Crystal record: Sr2MgGa3 (Cm)

This crystal was modelled from Sr2MgIn3 (Cm; itself a constructed crystal) by replacing In by Ga.

Structure relaxed by r2SCAN in a DFT program. Relaxed separately: the hybrid HSE06, PBEsol and the machine-learned potential MACE-MPA-0.

Computing times, on virtual CPUs of a shared AMD EPYC server
Method | k-points | One run
r2SCAN | 9×9×7 | 2.9 min on 1 CPU
PBEsol | 9×9×7 | 1.7 min on 1 CPU
HSE06 | 9×9×7 | 1.8 min on 8 CPUs
MACE-MPA-0 | n/a | under 1 s on 1 CPU
One run is the wall time to compute the 6-atom cell from scratch, at fixed geometry with those k-points, plus any analysis of its bands, orbitals and charges, which differs between methods.

HSE06 tends to make a metal's bands too wide and its moments too large, so a GGA is often nearer to measurement. The density of states is a broadened average over interpolated bands, and can be 20% or more from the value at the Fermi level itself.

data_Sr2MgGa3
_symmetry_space_group_name_H-M 'Cm'
_symmetry_Int_Tables_number 8
_cell_length_a 11.241
_cell_length_b 4.711
_cell_length_c 7.866
_cell_angle_alpha 90
_cell_angle_beta 133.35
_cell_angle_gamma 90
loop_
_atom_site_label
_atom_site_fract_x
_atom_site_fract_y
_atom_site_fract_z
Mg1 0.6244 0 0.7938
Sr1 0.005 0 0.0026
Sr2 0.9042 0 0.3967
Ga1 0.6122 0 0.4126
Ga2 0.2847 0 0.6057
Ga3 0.3026 0 0.9965

Property | r2SCAN | HSE06 | PBEsol | MACE-MPA-0
Formation energy (eV/atom) | −0.444 | −0.403 | −0.408 | −0.398
Volume per atom (Å³) | 25.24 | 25.60 | 24.53 | 25.65
Bulk modulus (GPa) | n/a | n/a | n/a | 35
Density of states at E_F (states/eV per atom) | 0.37 | 0.33 | 0.42 | n/a

It has no band gap in r2SCAN, and the states at the Fermi level are mainly Ga p. It has none in HSE06 either.

At 0 K, MACE-MPA-0 finds no imaginary vibration in a supercell of 48 atoms.